Relaxed surfaces of Ca2Ru2O7 (Fd-3m)

Miller indices refer to the conventional cell with roughly a = 10.2 Å. A slab's termination, or an adsorbate's site, needn't be the most stable one. Unless it was free, the lattice is the bulk crystal's, which may come from another functional.

A (111) slab (16 Ca, 56 O and 16 Ru atoms, net moment 1.1 μB), relaxed in r2SCAN with the first 36 atoms held:
88
Lattice="7.208 0 0 0 12.4912 0 0 0 25.3778" pbc="T T F"
Ru 3.601 0.007 10.89
Ca 7.17 0.007 10.89
Ca 5.406 3.107 10.921
Ca 1.802 3.151 10.858
Ca 3.566 6.252 10.89
Ru 7.205 6.252 10.89
Ca 1.802 9.353 10.921
Ca 5.406 9.397 10.858
O 3.604 4.171 11.626
O 0 10.416 11.626
O 5.039 0.836 11.925
O 1.435 7.082 11.925
O 2.237 0.797 11.981
O 0 4.645 11.961
O 5.841 7.043 11.981
O 3.604 10.891 11.961
O 0 0.483 13.432
O 5.773 2.919 13.397
O 3.604 6.728 13.432
O 2.169 9.165 13.397
O 1.367 2.88 13.453
O 4.971 9.125 13.453
Ru 5.406 1.048 13.836
Ru 1.802 1.052 13.83
Ru 0.003 4.173 13.833
Ca 3.642 4.173 13.833
Ru 1.802 7.293 13.836
Ru 5.406 7.297 13.83
Ca 0.038 10.418 13.833
Ru 3.607 10.418 13.833
O 3.604 1.617 14.234
O 1.367 5.465 14.213
O 0 7.862 14.234
O 4.971 11.711 14.213
O 5.773 5.426 14.269
O 2.169 11.671 14.269
O 4.985 0.802 7.52
O 7.202 4.619 7.544
O 1.379 7.044 7.532
O 5.789 7.047 7.471
O 3.59 10.859 7.538
O 2.17 0.811 7.604
Ca 7.206 2.08 7.904
Ca 3.618 8.327 7.899
Ru 3.595 2.015 7.987
O 2.171 3.325 7.977
O 4.998 3.369 8.023
Ru 1.763 5.226 7.966
Ru 5.456 5.219 8.012
O 3.605 5.763 8.034
Ru 7.206 8.26 7.999
O 1.379 9.577 8.013
O 5.765 9.566 8.02
Ru 1.836 11.469 8.005
Ru 5.349 11.469 7.97
O 7.199 12 8.019
O 3.619 1.7 9.85
O 1.447 5.399 9.814
O 7.16 7.946 9.849
O 5.065 11.652 9.823
O 5.721 5.439 9.853
O 2.151 11.624 9.852
O 0.006 2.088 10.003
O 3.606 8.329 10
O 1.409 1.244 15.702
O 5.812 1.308 15.659
O 7.188 3.704 15.679
O 5.012 7.492 15.707
O 2.205 7.553 15.657
O 3.583 9.944 15.682
O 3.575 4.184 16.063
O 7.176 10.429 16.063
Ca 3.66 2.07 16.696
Ca 5.413 5.226 16.702
Ca 1.808 5.318 16.704
Ca 0.06 8.316 16.694
Ca 1.81 11.472 16.703
Ca 5.414 11.569 16.71
Ru 0.086 2.16 16.964
Ru 3.698 8.409 16.965
O 3.576 0.009 17.426
O 7.177 6.254 17.432
O 7.186 0.557 17.718
O 5.833 2.833 17.716
O 1.418 2.934 17.746
O 3.578 6.803 17.71
O 2.233 9.078 17.716
O 5.021 9.184 17.758

A (111) slab (16 Ca, 56 O and 16 Ru atoms, net moment 0.2 μB), relaxed in r2SCAN with the first 36 atoms held:
88
Lattice="7.208 0 0 0 12.4912 0 0 0 25.3778" pbc="T T F"
Ru 3.601 0.007 10.89
Ca 7.17 0.007 10.89
Ca 5.406 3.107 10.921
Ca 1.802 3.151 10.858
Ca 3.566 6.252 10.89
Ru 7.205 6.252 10.89
Ca 1.802 9.353 10.921
Ca 5.406 9.397 10.858
O 3.604 4.171 11.626
O 0 10.416 11.626
O 5.039 0.836 11.925
O 1.435 7.082 11.925
O 2.237 0.797 11.981
O 0 4.645 11.961
O 5.841 7.043 11.981
O 3.604 10.891 11.961
O 0 0.483 13.432
O 5.773 2.919 13.397
O 3.604 6.728 13.432
O 2.169 9.165 13.397
O 1.367 2.88 13.453
O 4.971 9.125 13.453
Ru 5.406 1.048 13.836
Ru 1.802 1.052 13.83
Ru 0.003 4.173 13.833
Ca 3.642 4.173 13.833
Ru 1.802 7.293 13.836
Ru 5.406 7.297 13.83
Ca 0.038 10.418 13.833
Ru 3.607 10.418 13.833
O 3.604 1.617 14.234
O 1.367 5.465 14.213
O 0 7.862 14.234
O 4.971 11.711 14.213
O 5.773 5.426 14.269
O 2.169 11.671 14.269
O 4.991 0.802 7.519
O 7.203 4.619 7.547
O 1.385 7.044 7.53
O 5.79 7.048 7.476
O 3.591 10.859 7.538
O 2.174 0.81 7.588
Ca 0.001 2.078 7.901
Ca 3.619 8.326 7.898
Ru 3.599 2.014 7.987
O 2.174 3.327 7.974
O 4.998 3.367 8.016
Ru 1.761 5.226 7.965
Ru 5.455 5.221 8.009
O 3.605 5.766 8.034
Ru 0 8.26 7.997
O 1.383 9.58 8.01
O 5.769 9.569 8.012
Ru 1.838 11.467 8.005
Ru 5.35 11.468 7.97
O 7.201 12.003 8.018
O 3.615 1.701 9.846
O 1.449 5.403 9.812
O 7.167 7.947 9.847
O 5.067 11.651 9.821
O 5.724 5.436 9.851
O 2.15 11.627 9.851
O 0.006 2.089 10
O 3.607 8.33 10
O 1.371 1.26 15.681
O 5.83 1.286 15.669
O 7.202 3.78 15.689
O 5.084 7.474 15.716
O 2.173 7.555 15.676
O 3.551 9.916 15.669
O 3.577 4.172 16.055
O 7.18 10.43 16.061
Ca 1.787 5.234 16.644
Ca 3.582 2.045 16.699
Ca 5.369 5.22 16.654
Ca 0.024 8.36 16.674
Ca 1.818 11.464 16.736
Ca 5.408 11.546 16.736
Ru 0.014 2.114 16.969
Ru 3.621 8.376 16.962
O 3.597 0.002 17.413
O 7.159 6.262 17.574
O 5.793 2.842 17.678
O 1.411 2.877 17.703
O 3.526 6.761 17.673
O 4.968 9.182 17.715
O 0.018 0.537 17.798
O 2.212 9.105 17.787

A (311) slab (32 Ca, 112 O and 32 Ru atoms, net moment 2.5 μB), relaxed in r2SCAN with the first 68 atoms held:
176
Lattice="12.4912 0 0 -4.1725 13.8049 0 0 0 27.614" pbc="T T F"
O 5.207 3.448 11.651
O 3.121 10.351 11.651
O 0.256 0.527 11.837
O -0.564 3.162 11.826
O -1.83 7.43 11.837
O -2.65 10.065 11.826
O 0.253 5.72 11.863
O -1.833 12.623 11.863
O 7.765 1.907 12.595
O 6.459 6.091 12.576
O 5.679 8.81 12.595
O 4.373 12.994 12.576
Ca 5.209 1.546 12.771
Ru 11.455 1.564 12.801
Ca 4.188 5.043 12.788
Ca 10.389 4.99 12.82
Ca 3.123 8.448 12.771
Ru 9.368 8.466 12.801
Ca 2.102 11.946 12.788
Ca 8.303 11.893 12.82
O 2.653 1.224 13.013
O 1.833 3.859 13.003
O 0.567 8.126 13.013
O -0.253 10.761 13.003
O 8.119 4.325 13.657
O 6.032 11.228 13.657
O 10.201 2.687 13.8
O 8.896 6.871 13.781
O 8.115 9.589 13.8
O 6.809 13.774 13.781
O 3.124 6.585 13.957
O 1.038 13.488 13.957
O 0.217 1.943 14.256
Ru 2.088 2.509 14.339
Ru 8.33 2.504 14.342
Ru 7.289 5.959 14.344
O -1.87 8.845 14.256
Ru 0.002 9.411 14.339
Ru 6.244 9.406 14.342
Ru 5.202 12.862 14.344
Ca 1.043 5.978 14.373
Ca -1.043 12.88 14.373
O 3.916 3.058 14.513
O 1.83 9.961 14.513
O -1.038 5.33 14.725
O -3.124 12.233 14.725
O 8.585 0.7 14.937
O 6.502 2.409 14.911
O 5.682 5.044 14.9
O 6.498 7.602 14.937
O 4.415 9.312 14.911
O 3.596 11.947 14.9
O 2.3 1.071 15.65
O 0.213 7.973 15.65
O 1.519 3.789 15.668
O -0.567 10.691 15.668
Ca -1.037 3.427 15.845
Ca -3.123 10.33 15.845
Ca 0.029 0.023 15.861
Ru 5.209 3.445 15.875
Ca -2.058 6.925 15.861
Ca 4.144 6.872 15.894
Ru 3.123 10.348 15.875
Ca 2.058 13.774 15.894
O 8.899 3.106 16.087
O 8.079 5.741 16.076
O 6.813 10.008 16.087
O 5.993 12.643 16.076
O 4.876 12.242 6.871
O -0.871 5.281 7.042
O -2.864 12.269 6.975
O 5.873 7.484 7.599
O 7.894 0.665 7.696
O 0.793 9.664 7.781
O 6.788 3.994 8.077
O 1.851 6.096 8.167
O -0.227 13.193 8.154
Ru 0.131 5.689 8.338
Ru 6.024 5.81 8.347
Ru -1.894 12.585 8.321
Ru 4.032 12.646 8.276
Ca 0.86 2.127 8.422
Ru 7.141 2.169 8.419
Ru 5.022 8.985 8.448
Ca -1.153 9.076 8.387
O 11.447 1.58 8.639
O 3.468 8.059 8.552
O 9.357 8.462 8.613
O 2.269 12.375 8.624
O 4.316 5.226 8.69
O 5.489 1.478 8.803
O 4.314 10.673 8.9
O 1.436 0.048 9.455
O 0.184 4.178 9.475
O -0.674 6.952 9.472
O -1.938 11.111 9.497
Ru 3.089 6.523 9.632
Ru 0.999 13.518 9.647
Ca 2.048 10.055 9.692
Ca 10.451 3.031 9.929
Ca 4.06 3.124 9.927
O 6.926 6.174 9.939
Ca 9.345 6.714 9.904
O 6.167 8.933 9.895
Ca 8.389 9.929 9.901
O 4.848 13.161 9.883
Ca 7.243 13.599 9.908
O 8.097 2.176 10
O 1.871 2.439 10.514
O 1.834 7.661 10.634
O -0.191 9.344 10.572
O 0.532 11.899 10.619
O 3.91 0.804 10.68
O 2.664 4.943 10.716
O 9.409 4.723 10.811
O 7.318 11.616 10.798
O 6.492 0.075 11.04
O 4.41 6.986 11.012
Ru 2.099 0.609 11.298
Ru 8.308 0.634 11.289
Ru 1.056 4.084 11.302
Ru 0.027 7.534 11.294
Ru 6.233 7.522 11.282
Ru -1.022 10.98 11.283
Ca 5.204 11.007 11.305
O 10.18 1.189 11.403
Ca 7.345 4.133 11.434
O 8.1 8.08 11.408
O 1.713 6.161 16.735
O -0.148 13.124 16.73
O 4.803 1.848 16.827
O 3.985 4.632 16.82
O 2.696 8.728 16.849
O 1.902 11.489 16.837
O 11.488 1.56 17.219
O 9.392 8.491 17.183
Ca 9.341 0.986 17.332
Ca 7.286 7.804 17.315
O 6.375 3.803 17.42
O 4.3 10.704 17.39
Ru 3.205 0.91 17.502
Ru 2.153 4.418 17.528
Ru 1.098 7.848 17.533
Ru 0.059 11.362 17.48
Ru 8.277 4.377 17.571
O 10.196 4.957 17.55
Ru 6.184 11.271 17.569
O 8.107 11.881 17.574
O 7.286 0.285 17.889
O 5.189 7.252 17.875
O -2.576 13.802 17.9
O 2.378 2.607 18.009
O 0.261 9.465 17.984
O -1.794 11.243 18.029
O -0.644 7.023 18.149
O 0.271 4.148 18.211
O 6.433 9.893 18.637
O 5.652 12.573 18.637
Ca 6.193 1.86 18.699
O 8.46 2.968 18.713
Ca 5.202 5.339 18.691
O 7.651 5.666 18.705
Ca 0.382 1.732 18.813
Ca 4.028 8.838 18.823
Ca -1.899 9.033 18.828
Ca 3.036 12.111 18.833
Ru -1.033 5.325 18.865
O 2.812 5.104 19.036
O 1.945 7.548 19.048
Ru -3.222 12.124 18.999
O 4.069 0.821 19.087
O 0.682 11.886 19.075
O 9.07 10.591 19.853
O -3.621 13.374 20.119
O 3.6 10.484 20.344
O -1.201 5.334 20.527

A (311) slab (32 Ca, 112 O and 32 Ru atoms, net moment 1 μB), relaxed in r2SCAN with the first 68 atoms held:
176
Lattice="12.4912 0 0 -4.1725 13.8049 0 0 0 27.614" pbc="T T F"
O 5.207 3.448 11.651
O 3.121 10.351 11.651
O 0.256 0.527 11.837
O -0.564 3.162 11.826
O -1.83 7.43 11.837
O -2.65 10.065 11.826
O 0.253 5.72 11.863
O -1.833 12.623 11.863
O 7.765 1.907 12.595
O 6.459 6.091 12.576
O 5.679 8.81 12.595
O 4.373 12.994 12.576
Ca 5.209 1.546 12.771
Ru 11.455 1.564 12.801
Ca 4.188 5.043 12.788
Ca 10.389 4.99 12.82
Ca 3.123 8.448 12.771
Ru 9.368 8.466 12.801
Ca 2.102 11.946 12.788
Ca 8.303 11.893 12.82
O 2.653 1.224 13.013
O 1.833 3.859 13.003
O 0.567 8.126 13.013
O -0.253 10.761 13.003
O 8.119 4.325 13.657
O 6.032 11.228 13.657
O 10.201 2.687 13.8
O 8.896 6.871 13.781
O 8.115 9.589 13.8
O 6.809 13.774 13.781
O 3.124 6.585 13.957
O 1.038 13.488 13.957
O 0.217 1.943 14.256
Ru 2.088 2.509 14.339
Ru 8.33 2.504 14.342
Ru 7.289 5.959 14.344
O -1.87 8.845 14.256
Ru 0.002 9.411 14.339
Ru 6.244 9.406 14.342
Ru 5.202 12.862 14.344
Ca 1.043 5.978 14.373
Ca -1.043 12.88 14.373
O 3.916 3.058 14.513
O 1.83 9.961 14.513
O -1.038 5.33 14.725
O -3.124 12.233 14.725
O 8.585 0.7 14.937
O 6.502 2.409 14.911
O 5.682 5.044 14.9
O 6.498 7.602 14.937
O 4.415 9.312 14.911
O 3.596 11.947 14.9
O 2.3 1.071 15.65
O 0.213 7.973 15.65
O 1.519 3.789 15.668
O -0.567 10.691 15.668
Ca -1.037 3.427 15.845
Ca -3.123 10.33 15.845
Ca 0.029 0.023 15.861
Ru 5.209 3.445 15.875
Ca -2.058 6.925 15.861
Ca 4.144 6.872 15.894
Ru 3.123 10.348 15.875
Ca 2.058 13.774 15.894
O 8.899 3.106 16.087
O 8.079 5.741 16.076
O 6.813 10.008 16.087
O 5.993 12.643 16.076
O 4.869 12.251 6.866
O -0.856 5.257 7.037
O -2.867 12.26 6.98
O 5.871 7.466 7.606
O 7.9 0.667 7.69
O 0.783 9.7 7.778
O 6.808 3.996 8.042
O 1.859 6.077 8.156
O -0.23 13.196 8.168
Ru 0.136 5.686 8.337
Ru 6.037 5.792 8.349
Ru -1.898 12.587 8.321
Ru 4.031 12.643 8.277
Ca 0.852 2.14 8.421
Ru 7.145 2.165 8.412
Ru 5.02 8.981 8.447
Ca -1.149 9.072 8.386
O 11.442 1.58 8.638
O 3.466 8.055 8.554
O 9.359 8.462 8.612
O 2.267 12.375 8.626
O 4.326 5.224 8.697
O 5.491 1.484 8.803
O 4.317 10.673 8.893
O 1.435 0.054 9.45
O 0.173 4.18 9.484
O -0.672 6.949 9.47
O -1.93 11.109 9.493
Ru 3.092 6.52 9.633
Ca 2.046 10.056 9.693
Ru 0.996 13.52 9.651
Ca 10.449 3.033 9.929
Ca 4.054 3.121 9.932
O 6.925 6.167 9.941
Ca 9.35 6.716 9.907
O 6.169 8.93 9.893
Ca 8.392 9.928 9.902
O 4.849 13.156 9.882
Ca 7.242 13.598 9.906
O 8.09 2.178 9.998
O 1.869 2.438 10.512
O 1.831 7.659 10.625
O -0.193 9.346 10.572
O 0.538 11.9 10.626
O 3.914 0.809 10.688
O 2.665 4.944 10.717
O 9.406 4.724 10.813
O 7.319 11.615 10.796
O 6.493 0.075 11.044
O 4.41 6.99 11.011
Ru 2.098 0.61 11.299
Ru 8.311 0.63 11.292
Ru 1.054 4.085 11.299
Ru 0.025 7.533 11.291
Ru 6.232 7.526 11.283
Ru -1.021 10.98 11.285
Ca 5.207 11.004 11.308
O 10.178 1.187 11.401
Ca 7.344 4.132 11.44
O 8.103 8.08 11.406
O -0.143 13.129 16.733
O 4.795 1.851 16.826
O 3.995 4.608 16.827
O 1.693 6.146 16.778
O 2.704 8.726 16.831
O 1.901 11.489 16.836
O 11.479 1.558 17.211
O 9.389 8.489 17.179
Ca 9.343 0.958 17.325
Ca 7.278 7.833 17.307
O 6.389 3.794 17.422
O 4.299 10.714 17.385
Ru 3.199 0.916 17.494
Ru 2.133 4.417 17.531
O 10.208 4.955 17.542
Ru 1.081 7.847 17.531
Ru 0.06 11.363 17.477
Ru 8.286 4.372 17.569
Ru 6.181 11.279 17.569
O 8.103 11.884 17.574
O 7.28 0.288 17.893
O 5.189 7.238 17.874
O -2.582 13.802 17.899
O 2.296 2.591 17.972
O 0.219 9.451 17.972
O -1.796 11.243 18.033
O -0.66 7.031 18.175
O 0.265 4.129 18.253
O 6.422 9.889 18.638
Ca 6.177 1.853 18.699
O 8.483 2.975 18.708
Ca 5.22 5.327 18.679
O 7.67 5.664 18.695
O 5.642 12.576 18.651
Ca 0.35 1.703 18.83
Ca 4.043 8.853 18.801
Ca -1.921 9.038 18.839
Ca 3.041 12.108 18.834
Ru -1.029 5.328 18.862
O 2.813 5.069 19.017
O 1.948 7.56 19.02
Ru -3.224 12.125 18.998
O 4.045 0.866 19.095
O 0.686 11.871 19.076
O 9.059 10.593 19.854
O -3.62 13.371 20.124
O 3.564 10.464 20.339
O -1.226 5.328 20.524

A (110) slab (32 Ca, 112 O and 32 Ru atoms), relaxed in r2SCAN:
176
Lattice="7.208 0 0 0 20.4035 0 0 0 29.5125" pbc="T T F"
O 0.016 17.608 7.102
O 3.623 17.955 7.058
O 7.138 14.023 7.547
O 0.025 11.003 7.621
O 3.636 11.588 7.578
O 3.544 14.568 7.632
Ca 1.77 12.771 7.736
Ca 5.39 12.796 7.721
Ru 1.814 17.848 7.654
Ru 5.427 17.846 7.692
O 4.621 5.654 8.25
O 5.727 19.474 8.531
O 1.499 19.414 8.597
O 1.395 9.097 8.936
O 5.096 16.539 8.948
O 2.027 6.237 9.028
O 2.142 16.604 8.997
O 5.79 9.045 9.072
Ru 7.173 10.124 9.175
Ru 3.579 15.267 9.287
Ru 0.012 0.016 9.428
Ca 3.614 0.167 9.446
Ca 7.176 4.997 9.419
Ru 3.442 5.209 9.425
Ca 3.559 10.266 9.383
O 2.221 3.773 9.549
Ca 7.203 15.185 9.485
O 1.422 1.274 9.688
O 5.807 1.262 9.756
O 1.359 11.518 9.81
O 5.796 11.527 9.781
O 2.127 14.029 9.765
O 5.04 14.056 9.786
O 4.954 3.884 9.87
O 7.106 6.359 11.017
Ca 1.73 7.719 11.02
O 3.617 19.144 11
O 3.619 1.821 11.122
Ru 1.824 2.545 11.096
Ru 5.42 2.595 11.093
O 0.028 3.284 11.075
O 3.641 5.982 11.091
O 3.548 8.969 11.149
O 7.204 19.56 11.064
O 0.011 9.506 11.203
O 3.588 12.077 11.162
Ru 1.777 12.745 11.195
Ru 5.394 12.741 11.156
O 7.188 13.484 11.241
O 3.601 15.982 11.184
O 0.012 16.575 11.176
Ca 5.413 7.802 11.274
Ca 1.846 17.771 11.257
Ca 5.378 17.76 11.307
O 1.368 1.281 12.445
O 2.272 3.893 12.373
O 5.8 1.26 12.532
O 5.048 3.839 12.574
O 1.381 11.496 12.615
O 5.76 11.466 12.617
O 2.217 14.024 12.585
O 5.017 14.023 12.634
Ru 7.203 0.014 12.948
Ca 7.167 5.139 12.922
Ru 7.201 10.209 12.936
Ru 3.605 15.291 12.947
Ca 3.659 20.399 12.917
Ru 3.62 5.11 12.96
Ca 3.589 10.227 12.989
Ca 7.174 15.275 13.005
O 2.212 6.389 13.33
O 5.03 6.389 13.311
O 1.404 19.125 13.32
O 5.788 19.124 13.299
O 1.362 8.93 13.398
O 5.736 8.945 13.354
O 2.229 16.581 13.393
O 5.053 16.571 13.354
O 0.026 0.68 14.705
O 3.611 1.273 14.689
Ca 5.42 2.55 14.683
O 0.025 3.828 14.677
O 3.586 4.413 14.706
O 7.194 6.965 14.745
Ru 1.8 7.652 14.725
Ca 5.397 12.739 14.724
Ru 1.802 17.872 14.735
O 3.616 18.553 14.743
Ca 1.809 2.537 14.786
Ru 5.404 7.67 14.775
O 3.589 8.351 14.767
O 7.18 10.882 14.805
O 3.594 11.474 14.821
Ca 1.786 12.752 14.828
O 7.181 14.03 14.833
O 3.62 14.614 14.805
O 0.012 17.167 14.766
Ru 5.406 17.853 14.786
O 4.977 6.379 16.117
O 5.844 19.132 16.112
O 2.153 6.369 16.156
O 1.418 8.923 16.212
O 5.802 8.923 16.191
O 2.176 16.591 16.199
O 4.994 16.591 16.18
O 1.47 19.147 16.157
Ca 3.617 0.026 16.522
Ca 0.032 5.073 16.505
Ru 0.004 0.007 16.575
Ru 3.601 5.089 16.563
Ru 0.003 10.215 16.563
Ca 3.547 10.197 16.593
Ca 0.039 15.341 16.588
Ru 3.586 15.312 16.55
O 1.446 1.264 16.893
O 5.825 1.294 16.895
O 2.189 3.821 16.876
O 4.989 3.822 16.925
O 2.158 14.041 16.936
O 1.405 11.461 16.979
O 5.837 11.483 17.065
O 4.933 14.095 17.137
Ca 1.828 7.559 18.204
Ca 1.793 18.003 18.237
O 3.618 1.875 18.348
Ru 5.429 2.543 18.315
O 0.018 3.283 18.269
O 3.605 5.78 18.326
O 7.194 6.373 18.334
Ca 5.36 7.57 18.254
O 7.195 19.708 18.307
Ru 1.812 2.539 18.354
O 0.002 9.358 18.446
O 3.587 12.023 18.388
Ru 5.382 12.747 18.415
Ru 1.786 12.796 18.417
O 7.178 13.485 18.435
O 3.565 16.184 18.42
O 3.658 19.171 18.361
O 3.589 8.943 18.511
O 0.099 16.561 18.493
Ca 5.475 17.921 18.491
O 2.252 14.086 19.64
O 1.41 1.326 19.729
O 5.847 1.317 19.701
O 5.079 3.827 19.745
O 2.166 3.855 19.724
O 1.399 11.464 19.754
O 5.784 11.476 19.822
Ca 0.003 4.984 20.025
O 4.985 13.974 19.961
Ca 3.646 0.064 20.128
Ru 7.194 10.218 20.082
Ca 3.592 10.369 20.065
Ca 0.03 15.199 20.092
Ru 3.764 15.41 20.086
Ru 3.627 5.065 20.224
Ru 0.033 20.326 20.335
O 1.416 19.247 20.438
O 5.064 6.403 20.513
O 5.178 16.438 20.482
O 2.11 6.338 20.562
O 5.811 19.299 20.574
O 5.707 9.213 20.913
O 1.479 9.272 20.979
O 2.584 15.856 21.26
Ca 1.816 2.595 21.79
Ca 5.436 2.569 21.775
Ru 1.779 7.644 21.819
O 7.181 0.801 21.889
O 3.57 1.387 21.932
O 3.662 4.366 21.878
Ru 5.392 7.646 21.856
O 0.067 3.821 21.964
O 7.19 7.406 22.409
O 3.583 7.753 22.453
